Relaxed crystal structures

CsAuSnS3 (P4/mcc), relaxed in r2SCAN+rVV10:
{"group": "P4/mcc", "cell": {"a": 8.653, "c": 18.948}, "sites": [["Cs", "2a", 0, 0, 0.25], ["Cs", "2b", 0, 0, 0], ["Cs", "4h", 0.5, 0.5, 0.1022], ["Au", "8l", 0.1748, 0.5, 0.25], ["Sn", "8i", 0, 0.5, 0.0896], ["S", "8m", 0.1579, 0.6337, 0], ["S", "16n", 0.1612, 0.328, 0.1559]]}
